Relaxed structures from a DFT study of gaseous In(CH2Ph)Cl2; name: (benzyl)dichloroindium

They can include metastable forms and fragments. An ion may have rearranged or come apart. Learned potentials proposed many of the starting structures.

The neutral form of In(CH2Ph)Cl2 (7 C, 2 Cl, 7 H and 1 In atoms, singlet), relaxed in ωB97X-D3(BJ):
17
pbc="F F F"
In -0.726 1.625 2.267
C 1.065 -0.789 0.201
C 0.79 -1.96 -0.508
C -0.137 -1.949 -1.552
C -0.787 -0.758 -1.881
C -0.513 0.412 -1.173
C 0.422 0.415 -0.126
C 0.684 1.669 0.67
H 1.791 -0.808 1.02
H 1.304 -2.887 -0.24
H -0.353 -2.866 -2.106
H -1.516 -0.739 -2.697
H -1.03 1.34 -1.436
H 1.697 1.688 1.093
H 0.52 2.579 0.077
Cl -2.893 2.411 2.082
Cl -0.32 0.617 4.309

The cation of In(CH2Ph)Cl2 (7 C, 2 Cl, 7 H and 1 In atoms, charge +1, doublet), relaxed in ωB97X-D3(BJ):
17
pbc="F F F"
In -0.833 1.423 2.203
C 1.104 -0.743 0.253
C 0.792 -1.911 -0.407
C -0.183 -1.904 -1.428
C -0.851 -0.712 -1.787
C -0.552 0.465 -1.137
C 0.451 0.489 -0.104
C 0.758 1.703 0.585
H 1.857 -0.735 1.047
H 1.299 -2.843 -0.145
H -0.427 -2.836 -1.948
H -1.601 -0.727 -2.581
H -1.062 1.395 -1.405
H 1.678 1.737 1.182
H 0.437 2.649 0.13
Cl -2.788 2.394 1.625
Cl -0.079 0.158 3.916

The anion of In(CH2Ph)Cl2 (7 C, 2 Cl, 7 H and 1 In atoms, charge -1, doublet), relaxed in ωB97X-D3(BJ):
17
pbc="F F F"
In -1.496 -2.122 -1.672
C -0.731 0.582 1.201
C 0.18 0.79 2.238
C 1.555 0.727 1.995
C 1.999 0.447 0.698
C 1.087 0.237 -0.336
C -0.304 0.307 -0.113
C -1.27 0.047 -1.207
H -1.806 0.633 1.406
H -0.189 1.004 3.247
H 2.272 0.887 2.807
H 3.072 0.381 0.489
H 1.446 -0.012 -1.339
H -2.274 0.44 -0.994
H -0.923 0.434 -2.177
Cl 0.612 -2.647 -2.826
Cl -3.232 -2.135 -3.416

The neutral form of In(CH2Ph)Cl (7 C, 1 Cl, 7 H and 1 In atoms, doublet), relaxed in ωB97X-D3(BJ):
16
pbc="F F F"
In -1.74 2.058 1.773
C -0.548 0.136 -1.301
C -0.441 -1.21 -1.646
C 0.294 -2.085 -0.842
C 0.917 -1.603 0.311
C 0.813 -0.257 0.658
C 0.085 0.639 -0.148
C -0.066 2.063 0.24
H -1.124 0.817 -1.936
H -0.934 -1.579 -2.55
H 0.377 -3.142 -1.112
H 1.488 -2.282 0.951
H 1.289 0.11 1.571
H 0.766 2.463 0.836
H -0.347 2.736 -0.577
Cl -0.831 1.135 3.774

The cation of In(CH2Ph)Cl (7 C, 1 Cl, 7 H and 1 In atoms, charge +1, singlet), relaxed in ωB97X-D3(BJ):
16
pbc="F F F"
In 1.111 2.488 -1.456
C 0.52 0.007 1.165
C -0.544 -0.538 1.883
C -1.584 -1.184 1.21
C -1.558 -1.291 -0.183
C -0.496 -0.748 -0.905
C 0.555 -0.102 -0.235
C 1.698 0.494 -1.013
H 1.34 0.499 1.699
H -0.558 -0.463 2.973
H -2.417 -1.611 1.775
H -2.366 -1.806 -0.709
H -0.474 -0.849 -1.996
H 2.638 0.575 -0.45
H 1.887 0.013 -1.983
Cl 0.25 4.516 -1.774

The anion of In(CH2Ph)Cl (7 C, 1 Cl, 7 H and 1 In atoms, charge -1, singlet), relaxed in ωB97X-D3(BJ):
16
pbc="F F F"
In -0.347 -0.041 -3.186
C -1 0.917 0.442
C -1.434 0.187 1.549
C -0.727 -0.938 1.987
C 0.421 -1.318 1.279
C 0.858 -0.591 0.174
C 0.17 0.565 -0.276
C 0.583 1.277 -1.487
H -1.57 1.795 0.118
H -2.34 0.502 2.079
H -1.068 -1.512 2.854
H 0.984 -2.205 1.591
H 1.742 -0.919 -0.382
H 1.663 1.243 -1.681
H 0.185 2.302 -1.55
Cl 1.881 -1.263 -3.512
